Relaxed surfaces of BiSc5Te4 (Immm)

Miller indices refer to the conventional cell with roughly a = 4.2 Å, b = 5.9 Å, c = 20.9 Å. A slab's termination, or an adsorbate's site, needn't be the most stable one. Unless it was free, the lattice is the bulk crystal's, which may come from another functional.

A (010) slab (4 Bi, 20 Sc and 16 Te atoms), relaxed in r2SCAN+rVV10 with the first 20 atoms held:
40
Lattice="4.1585 0 0 0 20.8255 0 0 0 23.7219" pbc="T T F"
Sc 0 0 10.391
Te 2.079 2.088 10.391
Sc 0 4.165 10.391
Te 2.079 6.235 10.391
Sc 0 8.315 10.391
Bi 2.079 10.413 10.391
Sc 0 12.511 10.391
Te 2.079 14.591 10.391
Sc 0 16.661 10.391
Te 2.079 18.738 10.391
Bi 0 0 13.331
Sc 2.079 2.098 13.331
Te 0 4.178 13.331
Sc 2.079 6.248 13.331
Te 0 8.325 13.331
Sc 2.079 10.413 13.331
Te 0 12.501 13.331
Sc 2.079 14.578 13.331
Te 0 16.647 13.331
Sc 2.079 18.728 13.331
Bi 0 0 7.195
Te 0 8.331 7.237
Te 0 12.495 7.237
Te 0 4.186 7.281
Te 0 16.639 7.281
Sc 2.079 2.05 7.625
Sc 2.079 10.413 7.611
Sc 2.079 18.776 7.625
Sc 2.079 6.272 7.652
Sc 2.079 14.554 7.652
Sc 0 0 16.111
Sc 0 4.141 16.07
Sc 0 8.363 16.097
Sc 0 12.463 16.097
Sc 0 16.685 16.07
Te 2.079 6.227 16.441
Te 2.079 14.599 16.441
Te 2.079 2.082 16.485
Bi 2.079 10.413 16.527
Te 2.079 18.743 16.485

A (105) slab (4 Bi, 20 Sc and 16 Te atoms), relaxed in r2SCAN+rVV10 with the first 20 atoms held:
40
Lattice="5.8812 0 0 -2.9406 14.7142 0 0 0 23.7504" pbc="T T F"
Sc 0 0.023 10.404
Bi 2.941 0.023 10.404
Te 0 2.97 10.407
Sc 2.941 2.977 10.415
Sc 0 5.909 10.404
Te 2.941 5.918 10.413
Te 0 8.843 10.394
Sc 2.941 8.852 10.404
Sc 0 11.784 10.393
Te 2.941 11.791 10.4
Sc 0 2.971 13.346
Te 0 5.904 13.337
Sc 2.941 5.914 13.347
Sc 0 8.846 13.336
Te 2.941 8.853 13.343
Bi 0 11.799 13.347
Sc 2.941 11.799 13.347
Te 0 0.032 13.35
Sc 2.941 0.039 13.358
Te 2.941 2.98 13.356
Bi 2.941 2.976 7.176
Te 0 11.798 7.249
Te 0 5.934 7.314
Te 2.941 8.837 7.261
Te -2.941 14.712 7.304
Sc 2.941 0.056 7.612
Sc 0 2.977 7.639
Sc 2.941 5.883 7.661
Sc 0 8.872 7.66
Sc 2.941 11.758 7.662
Sc 0 0.065 16.088
Sc 2.941 2.951 16.091
Sc 0 5.94 16.089
Sc 2.941 8.845 16.112
Sc 0 11.766 16.138
Te 2.941 5.888 16.436
Te 2.941 11.825 16.447
Te 2.941 0.025 16.501
Te 0 2.985 16.49
Bi 0 8.846 16.575

A (103) slab (3 Bi, 15 Sc and 12 Te atoms), relaxed in r2SCAN+rVV10 with the first 10 atoms held:
30
Lattice="5.8812 0 0 -2.9406 12.1382 0 0 0 24.8927" pbc="T T F"
Te 0 8.587 11.017
Sc 2.941 8.595 11.023
Sc 0 5.727 11.728
Bi 2.941 5.727 11.728
Te 0 2.867 12.439
Sc 2.941 2.859 12.434
Te 2.941 0.006 13.148
Sc 0 0.017 13.155
Sc 0 9.3 13.868
Te 2.941 9.311 13.875
Te 0 10.659 7.365
Sc 2.941 10.38 7.799
Bi 2.941 7.597 7.895
Sc 0 7.864 8.34
Te 0 4.923 8.707
Sc 2.941 4.936 9.05
Te 2.941 2.082 9.46
Sc 0 2.219 9.787
Sc 0 11.411 10.266
Te 2.941 11.473 10.356
Te 0 6.409 14.524
Sc 2.941 6.462 14.656
Sc 0 3.482 15.112
Bi 2.941 3.69 15.551
Sc 2.941 0.84 15.769
Te 0 0.786 16.164
Sc 2.941 10.021 16.521
Te 0 10.332 16.89
Sc 0 7.587 17.025
Te 2.941 7.307 17.567

A (001) slab (4 Bi, 20 Sc and 16 Te atoms), relaxed in r2SCAN+rVV10 with the first 20 atoms held:
40
Lattice="5.8812 0 0 0 8.317 0 0 0 35.739" pbc="T T F"
Bi 0 0 13.698
Sc 2.941 0 13.698
Bi 0 4.159 13.698
Sc 2.941 4.159 13.698
Sc 0 2.079 15.796
Te 2.941 2.079 15.786
Sc 0 6.238 15.796
Te 2.941 6.238 15.786
Te 0 0 17.876
Sc 2.941 0 17.863
Te 0 4.159 17.876
Sc 2.941 4.159 17.863
Sc 0 2.079 19.946
Te 2.941 2.079 19.933
Sc 0 6.238 19.946
Te 2.941 6.238 19.933
Te 0 0 22.023
Sc 2.941 0 22.013
Te 0 4.159 22.023
Sc 2.941 4.159 22.013
Te 2.941 6.238 7.207
Sc 0 6.238 7.935
Te 0 0.198 9.456
Te 0 3.96 9.456
Sc 2.941 4.562 9.603
Sc 2.941 7.913 9.603
Te 2.941 2.079 11.432
Sc 0 6.238 11.403
Sc 0 2.079 11.673
Te 2.941 6.238 11.81
Bi 2.941 6.238 23.959
Sc 0 2.079 24.069
Bi 2.941 2.079 24.23
Sc 0 6.238 24.353
Sc 2.941 4.442 26.131
Sc 2.941 8.034 26.131
Te 0 0.209 26.276
Te 0 3.949 26.276
Sc 0 6.238 27.778
Te 2.941 6.238 28.461
